Relaxed structures: amorphous SiO2/HfO2 with an oxide layer of 75% W and 25% Ta

Each slab has the added oxide between SiO2 below and HfO2 above. Learned potentials melted, quenched and relaxed it. DFT then relaxed only its middle, for up to 12 steps.

A slab (Hf24O119Si24Ta2W6), relaxed in r2SCAN:
175
Lattice="10.5 0 0 0 10.5 0 0 0 31" pbc="T T F"
O 2.996 5.014 5.249
O 5.246 6.572 5.59
O 5.366 3.873 5.65
Si 4.455 5.193 5.952
O 0.257 4.085 6.214
O 7.318 8.254 6.185
Si 1.819 4.564 6.317
O 7.016 1.911 6.389
O 10.146 8.079 6.539
Si 5.887 7.631 6.675
O 3.101 0.407 6.77
O 2.465 3.141 6.838
Si 5.922 2.995 6.91
O 4.772 8.794 6.928
O 1.563 6.036 6.98
Si 8.675 8.676 7.022
O 8.685 10.321 7.071
Si 8.118 1.306 7.423
Si 0.922 7.451 7.419
O 2.119 8.527 7.356
Si 3.167 1.871 7.518
O 9.255 2.443 7.534
Si 3.418 9.474 7.503
O 4.248 5.209 7.61
O 4.739 2.2 7.666
Si 10.026 3.853 7.667
O 6.521 4.073 8.001
O 6.17 6.789 8.048
O 9.201 5.213 8.068
O 8.483 7.932 8.448
Si 5.619 5.339 8.52
O 7.323 1.287 8.838
O 0.644 3.569 8.821
O 0.328 7.123 8.913
O 2.486 1.594 8.974
Si 9.276 6.598 8.966
O 3.622 9.763 9.106
Si 2.746 0.336 9.965
O 5.391 5.098 10.062
O 9.316 1.061 10.273
Si 7.81 1.675 10.326
O 1.242 10.328 10.339
Si 1.166 3.57 10.38
O 7.405 3.257 10.542
O 8.951 6.337 10.543
O 2.753 3.58 10.741
Si 0.17 0.774 11.107
Si 6.093 4.093 11.114
O 0.518 4.859 11.072
O 3.482 0.996 11.244
O 0.718 2.282 11.26
O 7.231 0.994 11.684
O 5.048 3.029 11.73
Si 3.503 2.546 11.768
Si 9.928 5.808 11.751
O 6.566 5.157 12.222
O 3.04 6.119 12.495
O 10.442 0.12 12.562
O 0.244 6.964 12.561
O 9.087 4.981 12.861
O 2.525 8.784 12.927
Si 7.299 1.466 13.224
O 2.94 2.514 13.3
W 1.986 7.2 13.296
O 7.305 3.056 13.448
Si 7.588 4.661 13.351
O 6.066 0.592 13.878
Si 10.171 0.659 14.065
O 8.575 0.982 14.091
O 0.487 2.054 14.274
Si 1.971 2.63 14.597
O 7.241 5.459 14.703
O 2.252 6.899 15.107
O 2.045 4.098 15.212
O 10.479 10.084 15.228
W 6.248 10.097 15.444
O 7.731 9.206 15.658
O 2.395 1.667 15.9
O 4.835 9.08 15.867
O 4.958 4.905 16.049
O 7.136 3.409 16.138
Si 6.554 4.953 16.081
Hf 3.032 5.465 16.285
O 6.297 0.859 16.616
O 9.766 7.574 16.592
Ta 9.79 9.476 16.973
O 8.906 0.74 17.134
O 4.098 7.048 17.227
O 7.217 5.869 17.286
W 7.919 2.282 17.377
O 3.394 10.316 17.509
W 2.634 1.491 17.715
W 4.22 8.674 17.84
O 3.873 2.602 18.014
O 9.148 3.283 17.974
O 2.166 5.439 18.047
Ta 8.707 6.862 18.023
O 0.752 9.63 18.117
O 8.588 8.809 18.383
O 5.858 8.936 18.44
O 1.167 2.176 18.537
O 6.691 2.298 18.64
O 9.999 5.752 18.639
O 3.131 8.459 19.295
Hf 1.225 5.469 19.733
O 2.576 0.779 19.929
O 8.056 6.973 19.962
O 2.441 3.7 20.202
Hf 1.286 9.329 20.164
O 5.283 0.473 20.282
O 7.76 0.499 20.251
O 0.071 3.706 20.261
O 7.754 4.005 20.334
O 0.509 7.483 20.257
O 0.138 0.598 20.367
O 5.27 4.035 20.354
O 5.495 7.411 20.444
Hf 6.545 9.328 20.416
W 1.259 2.224 20.605
Hf 6.575 2.249 20.649
Hf 6.599 5.653 20.741
O 2.804 5.948 21.191
Hf 9.106 0.372 21.733
Hf 3.891 0.456 21.687
Hf 3.834 4.055 21.675
Hf 9.37 7.374 21.655
Hf 3.954 7.512 21.703
O 2.729 9.216 21.678
Hf 9.149 3.991 21.765
O 8.038 9.02 21.761
O 2.559 2.124 21.991
O 8.037 2.189 22.076
O 0 5.642 22.114
O 0.014 9.212 22.09
O 0.064 2.227 22.165
O 5.133 2.228 22.182
O 7.961 5.758 22.178
O 5.269 9.291 22.163
O 5.137 5.697 22.264
O 4.081 0.47 23.843
O 9.332 0.47 23.832
O 4.082 3.949 23.841
O 9.333 3.947 23.833
O 4.095 7.459 23.838
O 9.346 7.459 23.828
O 1.362 0.461 24.038
O 6.61 0.461 24.037
O 1.363 3.954 24.039
O 6.611 3.954 24.037
O 1.373 7.457 24.029
O 6.621 7.458 24.025
Hf 0.246 2.206 24.322
Hf 5.494 2.208 24.328
Hf 0.258 5.705 24.315
Hf 5.506 5.707 24.319
Hf 0.258 9.207 24.313
Hf 5.506 9.208 24.321
Hf 2.836 0.458 25.429
Hf 8.089 0.459 25.421
Hf 2.837 3.954 25.428
Hf 8.089 3.954 25.421
Hf 2.844 7.456 25.422
Hf 8.095 7.457 25.413
O 4.132 2.209 25.81
O 6.941 2.208 25.85
O 9.383 2.208 25.801
O 1.699 5.71 25.846
O 4.14 5.706 25.792
O 6.95 5.712 25.842
O 9.39 5.706 25.784
O 1.698 9.204 25.845
O 4.14 9.21 25.793
O 6.952 9.205 25.843
O 9.391 9.21 25.782
O 1.688 2.206 25.851

A slab (Hf24O119Si24Ta2W6), relaxed in r2SCAN:
175
Lattice="10.5 0 0 0 10.5 0 0 0 31" pbc="T T F"
O 10.183 8.895 5.383
O 0.717 1.18 5.607
O 10.373 3.712 5.732
O 9.416 6.224 5.655
O 7.665 4.291 6.004
O 4.187 0.811 6.101
O 5.076 3.48 6.146
Si 9.2 7.764 6.149
Si 0.645 10.102 6.079
O 7.568 8.087 6.203
O 2.205 9.547 6.234
O 2.51 2.918 6.283
Si 9.216 4.729 6.308
Si 0.905 2.618 6.409
O 4.89 8.663 6.556
Si 3.995 2.358 6.675
O 5.842 6.102 6.714
Si 6.223 4.49 6.752
Si 3.746 9.859 6.775
Si 6.169 7.696 7.012
O 10.27 10.38 7.412
O 9.73 7.758 7.684
O 9.373 4.705 7.938
O 0.59 2.769 8.029
O 4.166 2.169 8.296
O 6.368 3.982 8.28
Si 9.988 9.17 8.426
O 3.679 10.112 8.395
O 6.127 0.39 8.577
O 6.428 7.874 8.636
Si 10.389 3.931 8.951
O 0.977 9.071 9.046
Si 4.596 0.791 9.058
O 8.571 9.499 9.103
O 8.315 1.523 9.33
Si 7.491 0.139 9.419
O 1.027 4.977 9.488
Si 6.117 4.277 9.818
O 6.742 5.7 10.067
O 4.553 4.3 10.237
Si 6.658 7.28 10.151
O 9.65 3.436 10.305
O 4.418 1.021 10.627
Si 8.393 2.487 10.622
Si 1.238 8.744 10.622
O 6.954 3.236 10.738
O 1.97 7.291 10.655
O 8.094 7.545 10.839
Si 1.313 5.803 10.856
O 7.016 10.262 10.917
O 5.45 7.657 11.203
O 10.296 8.634 11.35
O 1.896 9.943 11.499
O 10.356 6.051 11.56
Si 3.958 4.461 11.741
O 2.418 4.974 11.718
Si 9.395 7.356 11.765
O 8.559 1.563 11.948
Si 4.575 1.497 12.162
Si 7.397 0.474 12.33
O 4.01 2.985 12.399
O 4.963 5.436 12.57
O 6.04 1.254 12.731
Si 5.18 7.049 12.71
O 3.653 0.532 13.081
O 8.97 7.455 13.306
O 3.789 7.504 13.406
O 7.791 9.831 13.375
Ta 1.918 10.493 13.351
O 0.551 1.282 13.669
O 6.392 7.532 13.655
Si 7.777 8.317 14.001
O 1.715 8.799 14.056
O 7.673 2.082 14.485
Si 3.011 8.007 14.725
O 10.235 3.714 14.812
W 0.747 2.408 15.19
O 2.377 3.154 15.153
O 4.609 1.969 15.261
O 2.364 0.521 15.405
O 3.987 9.097 15.432
O 8.087 8.431 15.556
W 6.608 2.015 15.812
O 2.324 7.017 15.759
O 5.923 0.238 16.104
O 5.928 3.721 16.132
W 4.017 0.28 16.299
O 4.995 6.245 16.353
Ta 3.937 3.523 16.486
O 10.282 6.678 16.692
O 0.113 1.809 16.776
O 2.535 4.819 16.844
O 7.756 1.887 17.191
W 1.415 6.24 17.28
Hf 8.883 8.134 17.333
O 3.587 2.001 17.446
O 10.399 9.575 17.591
O 7.357 6.652 17.767
O 3.981 10.048 17.913
W 5.624 6.198 17.962
Hf 9.26 0.85 18.084
O 7.889 9.802 18.145
O 4.626 4.434 18.181
O 1.863 7.577 18.376
O 0.777 5.015 18.555
O 4.888 7.621 18.742
O 9.357 7.966 19.403
Hf 0.676 8.955 19.521
O 8.838 2.099 19.635
O 2.398 2.914 19.908
O 6.088 5.291 19.865
O 5.994 2.73 20.047
Hf 4.263 9.337 19.983
O 2.395 10.247 19.975
O 5.987 10.337 20.042
O 9.794 10.423 19.994
O 2.647 5.357 20.058
Hf 4.25 3.887 20.249
Hf 7.9 9.322 20.156
W 0.972 4.22 20.327
O 9.674 4.425 20.263
Hf 7.722 3.796 20.452
O 7.017 7.871 20.98
O 1.244 7.866 21.052
O 4.236 7.711 21.245
O 0.608 2.571 21.352
Hf 2.388 1.199 21.464
Hf 5.941 1.297 21.529
Hf 9.508 1.287 21.558
O 4.148 2.38 21.65
Hf 6.01 6.393 21.596
Hf 2.584 6.633 21.62
O 7.744 2.45 21.913
O 1.074 5.088 21.932
O 4.186 10.411 21.875
O 7.851 10.424 21.901
O 4.311 5.114 21.967
O 7.518 5.088 21.993
O 0.738 0.138 22.084
O 2.497 1.101 23.66
O 5.997 1.099 23.66
O 9.503 1.103 23.662
O 6 6.347 23.656
O 2.496 6.351 23.658
O 9.508 6.353 23.659
O 2.494 3.823 23.857
O 5.996 3.821 23.853
O 9.497 3.824 23.853
O 2.498 9.074 23.86
O 5.997 9.071 23.854
O 9.499 9.074 23.858
Hf 0.746 4.941 24.142
Hf 4.245 4.936 24.139
Hf 7.746 4.936 24.141
Hf 0.748 10.189 24.146
Hf 4.247 10.187 24.145
Hf 7.747 10.186 24.145
Hf 5.994 2.349 25.245
Hf 2.493 2.351 25.245
Hf 9.497 2.353 25.245
Hf 2.498 7.6 25.245
Hf 5.997 7.597 25.243
Hf 9.5 7.602 25.247
O 0.747 1.059 25.618
O 4.245 1.054 25.618
O 7.743 1.054 25.616
O 0.747 6.307 25.619
O 4.248 6.302 25.612
O 7.748 6.304 25.612
O 0.743 3.501 25.672
O 4.245 3.495 25.666
O 7.745 3.497 25.668
O 0.749 8.749 25.675
O 4.249 8.744 25.67
O 7.745 8.746 25.671

A slab (Hf24O119Si24Ta2W6), relaxed in r2SCAN:
175
Lattice="10.5 0 0 0 10.5 0 0 0 31" pbc="T T F"
O 1.71 0.561 5.471
O 2.025 3.406 5.598
O 8.828 3.955 5.909
O 2.77 6.049 5.861
O 9.518 6.581 5.851
O 10.242 9.147 5.945
O 4.935 7.755 5.974
O 2.35 8.626 5.979
Si 1.447 2 6.192
O 10.325 1.927 6.314
Si 1.227 9.735 6.314
O 7.623 1.511 6.419
Si 3.375 7.465 6.429
O 7.717 8.217 6.525
Si 2.111 4.739 6.574
Si 9.323 7.994 6.633
Si 8.882 2.516 6.686
Si 9.522 5.212 6.693
Si 6.15 8.318 6.945
O 5.924 9.937 7.038
O 0.576 4.932 7.073
Si 6.875 0.625 7.585
O 2.175 1.933 7.649
O 3.033 4.495 7.87
O 1.116 10.161 7.904
O 8.635 5.38 8.061
O 3.365 7.484 8.054
O 9.944 7.774 8.139
O 8.842 2.826 8.284
O 5.944 7.46 8.325
O 8.086 10.448 8.431
O 5.98 1.523 8.578
Si 1.67 0.915 8.801
Si 8.258 4.146 9.036
Si 4.543 7.228 9.144
O 6.67 3.954 9.259
Si 3.369 4.421 9.437
O 2.842 0.268 9.709
Si 5.777 2.672 9.693
O 4.25 3.103 9.671
Si 10.153 8.025 9.709
O 0.771 1.798 9.826
O 4.221 5.767 9.796
Si 8.214 10.274 10.059
O 9.598 9.47 10.195
O 1.194 7.905 10.267
O 4.521 8.303 10.331
O 2.074 4.113 10.385
O 9.134 4.316 10.354
O 9.29 6.976 10.59
O 6.861 9.547 10.614
O 8.396 1.094 10.981
Si 1.422 2.739 11.012
O 6.106 2.197 11.199
Si 3.004 0.32 11.325
Si 5.435 9.21 11.307
O 4.557 0.025 11.649
O 2.497 1.791 11.796
Si 9.427 4.059 11.913
Si 1.523 8.176 11.851
Si 7.448 1.895 12.044
O 0.277 3.185 12.045
O 2.111 9.657 12.038
Si 9.4 6.975 12.212
O 8.116 3.302 12.434
O 2.559 7.076 12.511
O 9.635 5.455 12.691
O 0.145 7.92 12.664
O 5.616 8.383 12.672
O 8.08 7.596 12.82
O 4.114 4.739 13.03
O 7.247 1.111 13.458
Si 6.755 7.851 13.677
W 3.098 5.847 13.807
O 6.284 6.491 14.39
O 1.842 4.877 14.627
O 9.118 2.609 14.652
O 7.055 8.911 14.84
W 8.059 1.407 15.178
O 3.966 6.5 15.248
O 8.995 10.363 15.343
O 6.461 1.946 16.007
O 1.458 8.213 16.036
O 6.273 4.494 16.247
W 5.728 6.145 16.221
O 10.286 4.238 16.365
Ta 8.138 8.864 16.458
O 3.69 3.488 16.605
O 9.52 7.336 16.558
O 2.648 0.501 16.726
Hf 1.84 4.394 16.702
O 6.977 7.266 16.894
O 8.849 1.868 17.116
Ta 5.268 2.795 17.296
W 0.549 7.876 17.428
O 7.247 10.067 17.481
O 1.429 6.117 17.734
O 4.695 6.105 17.68
W 9.744 3.312 17.837
O 9.643 9.375 17.75
O 1.161 3.011 17.882
O 4.724 1.216 18.205
O 8.379 4.484 18.181
W 2.749 0.095 18.38
O 1.464 9.231 18.485
O 5.757 3.795 18.772
Hf 8.62 0.263 19.047
O 4.029 9.438 19.073
O 9.81 1.95 19.367
O 3.104 4.293 19.498
O 10.36 7.089 19.532
O 2.619 1.446 19.556
O 7.016 1.533 19.613
O 10.36 4.417 19.588
O 6.751 6.461 19.701
Hf 4.838 5.476 19.774
Hf 8.66 5.735 19.817
O 3.241 6.826 19.763
Hf 5.491 0.188 19.935
O 7.094 9.453 19.934
Hf 1.573 5.604 19.998
O 9.54 9.887 20.515
Hf 3.099 2.883 21.08
Hf 6.784 2.881 21.148
O 8.25 4.282 21.07
Hf 10.286 2.831 21.174
O 5.015 4.049 21.237
Hf 6.67 7.938 21.17
Hf 3.324 8.257 21.174
Hf 0.021 8.405 21.201
O 1.741 9.368 21.181
O 5.011 1.521 21.446
O 1.518 4.158 21.429
O 5.055 9.299 21.402
O 8.57 7.098 21.524
O 1.508 6.828 21.639
O 5.016 6.756 21.591
O 1.402 1.71 21.67
O 8.521 1.789 21.72
O 3.256 2.777 23.272
O 6.756 2.784 23.277
O 10.25 2.781 23.266
O 3.264 8.025 23.267
O 6.771 8.032 23.271
O 10.255 8.027 23.262
O 3.263 0.25 23.459
O 6.761 0.254 23.467
O 10.257 0.253 23.456
O 3.261 5.498 23.468
O 6.76 5.505 23.474
O 10.26 5.499 23.464
Hf 1.509 1.365 23.745
Hf 1.51 6.612 23.749
Hf 5.011 1.369 23.758
Hf 8.509 1.373 23.751
Hf 5.011 6.616 23.756
Hf 8.513 6.62 23.753
Hf 10.261 9.281 24.846
Hf 3.257 4.027 24.86
Hf 6.758 4.034 24.864
Hf 10.256 4.028 24.856
Hf 3.262 9.279 24.85
Hf 6.766 9.282 24.856
O 1.501 2.731 25.221
O 5.004 2.735 25.234
O 8.509 2.739 25.229
O 1.51 7.984 25.215
O 5.016 7.985 25.226
O 8.521 7.988 25.228
O 1.508 5.175 25.283
O 5.005 5.178 25.288
O 8.51 5.182 25.285
O 1.512 10.426 25.271
O 5.011 10.426 25.28
O 8.514 10.432 25.278

A slab (Hf24O119Si24Ta2W6), relaxed in r2SCAN:
175
Lattice="10.5 0 0 0 10.5 0 0 0 31" pbc="T T F"
O 8.546 9.016 5.364
O 9.991 1.163 5.561
O 8.214 6.169 5.594
O 1.482 3.083 5.99
O 9.409 3.753 6.007
Si 7.879 7.685 6.128
Si 9.007 10.452 6.116
O 6.736 4.058 6.19
O 7.59 0.715 6.333
O 2.165 5.665 6.273
O 6.249 7.796 6.283
Si 10.462 2.546 6.35
Si 8.198 4.75 6.437
O 4.088 3.887 6.61
O 3.49 7.952 6.577
Si 2.477 4.132 6.758
O 5.176 10.099 6.799
Si 4.969 8.501 7.021
Si 5.566 3.624 7.238
Si 2.273 7.023 7.171
O 0.841 7.789 7.22
Si 6.334 0.602 7.351
O 9.816 9.944 7.441
O 5.664 2.043 7.551
O 8.616 7.689 7.565
O 10.492 2.224 7.933
Si 10.016 8.405 7.942
O 8.33 4.993 8.054
O 2.137 4.033 8.342
O 5.89 4.426 8.637
O 4.992 8.235 8.61
O 6.987 0.029 8.716
O 2.608 6.528 8.696
Si 7.31 4.896 9.318
Si 1.938 5.246 9.359
Si 0.105 1.875 9.512
O 10.131 8.198 9.541
O 0.43 5.786 9.631
O 0.885 0.513 9.922
O 9.064 1.558 9.852
O 2.807 9.407 9.869
Si 4.249 8.691 9.998
O 7.163 6.314 10.056
Si 6.667 10.257 10.291
O 7.662 3.74 10.407
O 0.563 3.107 10.486
O 5.124 9.925 10.588
O 2.596 4.743 10.737
O 7.452 8.92 10.762
Si 8.081 2.263 10.873
Si 1.707 10.013 10.913
O 4.16 7.437 11.027
O 6.945 1.142 11.131
Ta 0.09 7.076 11.066
Si 7.393 7.377 11.264
Si 1.352 4.087 11.57
O 1.105 8.618 11.571
O 8.889 7.075 11.828
O 0.55 5.413 12.098
O 2.159 0.455 12.182
O 8.926 2.514 12.268
O 6.291 7.113 12.421
Si 4.654 7.114 12.551
O 1.959 3.11 12.684
O 4.086 5.707 13.176
Si 1.925 1.622 13.306
O 9.694 9.641 13.296
O 4.103 8.221 13.566
O 0.39 1.536 13.938
W 9.012 2.707 14.076
O 7.237 3.222 14.201
O 1.674 7.383 14.282
O 3.008 1.613 14.489
O 10.028 4.018 14.661
Si 3.754 5.306 14.723
W 10.216 10.255 14.785
O 1.454 9.781 14.938
O 2.21 4.741 14.994
O 8.827 1.279 15.109
O 4.85 4.188 15.115
W 2.871 8.332 15.083
Si 6.033 3.152 15.385
O 4.064 9.875 15.353
O 5.416 1.676 15.502
Si 3.956 0.932 15.639
O 3.916 6.595 15.726
O 9.178 9.322 15.899
W 0.949 4.429 16.355
O 6.953 3.53 16.639
O 9.95 5.969 16.621
O 1.503 2.841 16.792
O 2.498 8.224 16.869
O 3.422 1.105 17.168
O 9.731 3.554 17.163
O 0.166 0.466 17.301
O 1.817 5.347 17.557
O 8.063 1.281 17.725
O 7.895 8.003 17.768
Hf 9.051 9.916 17.897
W 8.209 3.051 18.001
W 9.064 6.674 18.02
Hf 3.517 6.831 17.979
O 10.375 8.193 18.102
Hf 1.792 1.116 18.243
O 7.95 5.216 18.409
O 4.751 5.326 18.358
O 4.773 8.108 18.726
O 6.494 3.075 19.115
O 1.956 2.575 19.57
O 8.967 3.002 19.671
O 1.914 10.009 19.685
Hf 5.999 4.991 19.815
O 9.764 6.557 19.773
O 2.288 7.008 19.751
O 9.77 10.037 19.775
O 7.16 10.217 19.828
Hf 0.486 8.39 20.052
O 6.907 6.819 20.167
Hf 5.946 1.505 20.294
Hf 5.85 8.624 20.293
O 4.634 0.043 20.503
O 4.629 2.904 20.873
O 4.487 5.649 21.045
Hf 2.746 3.12 21.284
Hf 2.951 10.036 21.427
Hf 8.511 6.503 21.514
Ta 3.042 6.655 21.497
O 4.223 8.271 21.547
Hf 8.585 10.209 21.483
O 9.602 8.333 21.587
Hf 8.919 3.207 21.696
O 7.198 4.71 21.706
O 9.662 1.355 21.881
O 7.079 1.498 21.873
O 2.034 4.978 21.9
O 9.757 4.962 21.871
O 1.731 8.361 21.889
O 2.154 1.341 21.976
O 7.061 8.594 22.001
O 2.965 3.157 23.594
O 8.215 3.158 23.601
O 2.967 6.655 23.592
O 8.218 6.654 23.599
O 2.966 10.153 23.592
O 8.218 10.155 23.601
O 0.437 3.159 23.789
O 5.69 3.161 23.792
O 0.44 6.659 23.791
O 5.691 6.661 23.793
O 0.438 10.16 23.791
O 5.691 10.162 23.791
Hf 1.553 1.411 24.076
Hf 6.805 1.411 24.083
Hf 1.554 4.909 24.077
Hf 6.805 4.91 24.085
Hf 1.555 8.409 24.077
Hf 6.806 8.411 24.084
Hf 4.218 3.159 25.178
Hf 9.47 3.159 25.183
Hf 4.218 6.659 25.178
Hf 9.47 6.659 25.183
Hf 4.217 10.159 25.177
Hf 9.47 10.159 25.184
O 2.923 1.408 25.547
O 2.925 4.911 25.548
O 2.924 8.407 25.55
O 0.116 1.41 25.605
O 5.364 1.41 25.605
O 8.174 1.411 25.556
O 0.118 4.908 25.603
O 5.365 4.909 25.606
O 8.175 4.911 25.559
O 0.117 8.41 25.604
O 5.364 8.412 25.605
O 8.176 8.407 25.558

A slab (Hf24O119Si24Ta2W6), relaxed in r2SCAN:
175
Lattice="10.5 0 0 0 10.5 0 0 0 31" pbc="T T F"
O 1.194 2.421 5.49
O 9.444 0.815 5.849
O 3.773 2.955 5.915
O 1.853 4.984 5.872
O 1.628 7.661 5.968
O 5.391 8.342 6.124
O 7.312 9.922 6.148
Si 2.246 3.444 6.207
O 3.962 6.274 6.194
O 5.031 0.62 6.264
Si 0.433 1.247 6.311
O 1.341 10.381 6.268
O 9.752 8.802 6.438
Si 2.404 6.354 6.562
O 6.418 5.698 6.695
Si 0.856 8.887 6.706
Si 5.823 9.786 6.737
Si 8.786 10.09 6.701
Si 4.861 2.137 6.822
O 6.269 3.005 6.834
Si 5.295 6.881 6.837
Si 6.443 4.4 7.687
O 0.125 1.775 7.815
O 2.088 3.343 7.806
O 2.34 6.485 8.192
O 1.108 8.76 8.303
O 8.699 10.322 8.316
O 4.353 1.982 8.373
O 5.27 7.155 8.439
O 5.719 9.681 8.366
O 5.158 4.375 8.682
O 7.704 4.504 8.718
Si 0.986 2.712 8.795
Si 1.553 7.498 9.205
Si 5.941 8.342 9.295
O 0.121 3.906 9.442
Si 4.504 3.147 9.464
O 7.515 8.35 9.617
Si 8.206 9.842 9.778
O 0.413 6.616 9.913
O 1.475 1.72 9.998
O 3.188 3.837 10.072
O 2.596 8.145 10.219
O 7.152 0.391 10.425
Si 7.795 4.391 10.398
Si 0.16 5.125 10.507
O 5.363 2.465 10.637
O 5.12 8.571 10.676
O 3.46 0.193 10.782
O 7.9 2.828 10.837
O 9.389 9.627 10.861
O 9.108 5.166 10.985
Si 3.632 9.08 11.02
Si 6.721 1.757 11.179
O 6.5 4.997 11.204
Si 2.268 1.2 11.311
Si 2.81 4.082 11.623
O 1.347 4.82 11.602
O 2.69 2.54 12.172
O 1.424 0.248 12.322
O 4.018 4.956 12.281
Si 9.467 9.055 12.371
Si 5.636 5.04 12.605
O 0.429 8.364 12.568
O 3.192 8.803 12.556
O 6.394 1.456 12.73
O 8.273 8.008 12.681
Si 1.712 9.277 13.014
O 6.137 6.439 13.313
O 9.385 10.314 13.445
O 9.242 3.656 13.593
O 5.892 3.798 13.62
Si 7.385 7.321 13.867
O 4.002 1.216 14.302
W 5.572 2.027 14.411
O 0.827 5.325 14.42
O 3.086 6.569 14.463
O 8.427 6.241 14.607
O 1.72 9.359 14.605
W 9.619 4.845 14.743
O 7.029 8.45 14.945
W 9.927 0.538 15.083
O 6.553 0.766 15.197
O 1.037 1.253 15.286
O 8.859 1.793 15.497
W 2.103 6.055 15.747
Hf 2.873 0.024 15.78
O 5.172 2.922 15.992
O 4.619 9.749 16.219
O 9.798 4.119 16.349
O 9.565 9.754 16.31
O 2.695 4.525 16.518
O 0.702 7.104 16.477
Hf 6.508 9.623 16.454
O 3.291 7.064 16.931
O 3.071 1.516 17.16
O 6.006 7.773 17.353
O 1.759 9.748 17.368
Hf 4.029 3.264 17.66
Hf 0.022 8.565 17.732
O 7.125 0.782 17.831
O 7.941 4.857 18.087
O 0.033 1.777 18.241
O 4.851 5.152 18.243
W 4.569 7.111 18.185
Hf 9.477 3.506 18.306
O 8.558 8.445 18.456
Hf 1.762 0.985 18.684
O 5.635 2.76 18.932
O 4.118 8.739 18.974
O 2.654 2.802 19.24
O 0.687 7.371 19.338
O 0.282 4.304 19.418
O 0.559 9.839 19.445
W 6.956 1.325 19.539
Hf 6.63 4.653 19.461
O 3.142 6.695 19.621
O 6.363 9.789 19.564
O 7.971 2.938 19.722
O 5.868 6.791 19.715
Ta 7.496 8.079 20.01
Ta 2.301 8.478 20.079
O 2.934 10.393 20.188
O 8.309 6.299 20.341
O 8.483 0.656 20.368
Hf 1.602 3.565 20.814
Hf 10.143 6.737 21.034
Hf 4.855 9.868 21
O 5.856 1.184 21.088
Hf 10.113 10.39 21.131
O 8.918 8.598 21.158
O 0.857 1.558 21.333
O 3.217 4.621 21.29
Hf 4.371 6.158 21.296
O 6.022 4.99 21.465
O 3.533 8.252 21.518
O 0.932 8.491 21.577
O 6.207 8.45 21.605
O 0.718 5.192 21.653
O 4.869 3.229 23.217
O 10.119 3.23 23.215
O 4.868 6.732 23.215
O 10.118 6.732 23.214
O 4.868 10.23 23.214
O 10.118 10.232 23.213
O 2.147 3.223 23.411
O 7.397 3.225 23.412
O 2.147 6.722 23.411
O 7.397 6.722 23.413
O 2.147 10.223 23.411
O 7.396 10.223 23.41
Hf 1.033 1.473 23.7
Hf 6.283 1.473 23.699
Hf 1.034 4.973 23.699
Hf 6.284 4.975 23.7
Hf 1.034 8.473 23.697
Hf 6.284 8.473 23.699
Hf 3.619 3.222 24.801
Hf 8.87 3.224 24.801
Hf 3.619 6.723 24.8
Hf 8.87 6.723 24.799
Hf 3.62 10.222 24.799
Hf 8.87 10.223 24.8
O 2.474 1.472 25.225
O 4.915 1.475 25.171
O 7.725 1.473 25.224
O 10.165 1.478 25.173
O 2.474 4.972 25.225
O 4.914 4.977 25.172
O 7.724 4.973 25.228
O 10.165 4.979 25.169
O 2.474 8.472 25.223
O 4.915 8.478 25.172
O 7.725 8.473 25.225
O 10.165 8.478 25.17
